Relaxed structures: I41md TaAs(001) on Fm-3m Au(111)

3 cells of TaAs(001) on 5 of Au(111), with [1-10] along [1-21]; the film is strained by +3.6% and −0.3% in the plane and −1.1% along its normal. The learned potential PET-MAD placed the film on the substrate, for up to three pairs of terminations. DFT then relaxed up to 6 Å on each side of the interface, with the rest of the substrate held and the rest of the film rigid, and the same atoms of each slab alone.

The interface (12 As, 25 Au and 12 Ta atoms), relaxed in r2SCAN+rVV10:
49
Lattice="0 5.0357 0 -7.2684 -2.5178 0 0 0 34.56" pbc="T T F"
Au -7.267 -0.842 6.577
Au -4.36 -0.842 6.577
Au -5.813 1.676 6.577
Au -2.906 1.676 6.577
Au -1.452 4.194 6.577
Au -5.814 -0.004 9.005
Au -2.907 -0.004 9.005
Au -4.361 2.514 9.005
Au -1.454 2.514 9.005
Au 0 5.032 9.005
Au -5.815 -1.679 11.376
Au -4.361 0.839 11.376
Au -1.454 0.839 11.376
Au -2.907 3.357 11.376
Au 0 3.357 11.376
Au -7.268 -0.869 13.732
Au -4.339 -0.838 13.744
Au -5.771 1.637 13.735
Au -2.889 1.7 13.715
Au -1.432 4.209 13.738
Au -7.213 2.364 16.14
Au -4.337 2.587 16.143
Au -1.48 2.567 16.117
Au -5.885 -0.15 16.154
Au -2.924 0.142 16.165
Ta -5.318 1.288 18.379
Ta -0.473 1.299 18.362
Ta -2.89 3.626 18.378
As -5.317 -1.245 19.282
As -2.9 1.151 19.289
As -0.466 3.792 19.29
Ta -6.523 -0.012 21.234
Ta -1.687 -0.036 21.244
Ta -4.11 2.483 21.224
As -4.107 -0.033 22.188
As -6.529 2.502 22.184
As -1.684 2.485 22.178
Ta -5.317 -1.287 24.116
Ta -2.895 1.231 24.116
Ta -0.472 3.749 24.116
As -5.317 1.23 25.078
As -0.472 1.23 25.078
As -2.894 3.748 25.078
Ta -4.109 -0.033 27.067
Ta -6.532 2.485 27.067
Ta -1.686 2.485 27.067
As -6.533 -0.033 28.013
As -1.687 -0.033 28.013
As -4.11 2.485 28.013

The strained slab of I41md TaAs(001) alone (12 As and 12 Ta atoms), relaxed in r2SCAN+rVV10:
24
Lattice="0 5.0357 0 -7.2684 -2.5178 0 0 0 23.04" pbc="T T F"
As -6.532 -0.037 6.724
As -1.687 -0.037 6.724
As -4.109 2.481 6.724
Ta -4.112 -0.039 7.782
Ta -6.535 2.479 7.782
Ta -1.689 2.479 7.782
Ta -6.526 -0.033 9.513
Ta -1.681 -0.033 9.513
Ta -4.103 2.485 9.513
As -4.105 -0.034 10.449
As -6.527 2.484 10.449
As -1.682 2.484 10.449
Ta -5.316 -1.293 12.35
Ta -2.893 1.225 12.35
Ta -0.47 3.743 12.35
As -5.316 1.224 13.312
As -0.47 1.224 13.312
As -2.893 3.742 13.312
Ta -4.107 -0.039 15.301
Ta -6.53 2.479 15.301
Ta -1.685 2.479 15.301
As -6.531 -0.039 16.247
As -1.685 -0.039 16.247
As -4.108 2.479 16.247
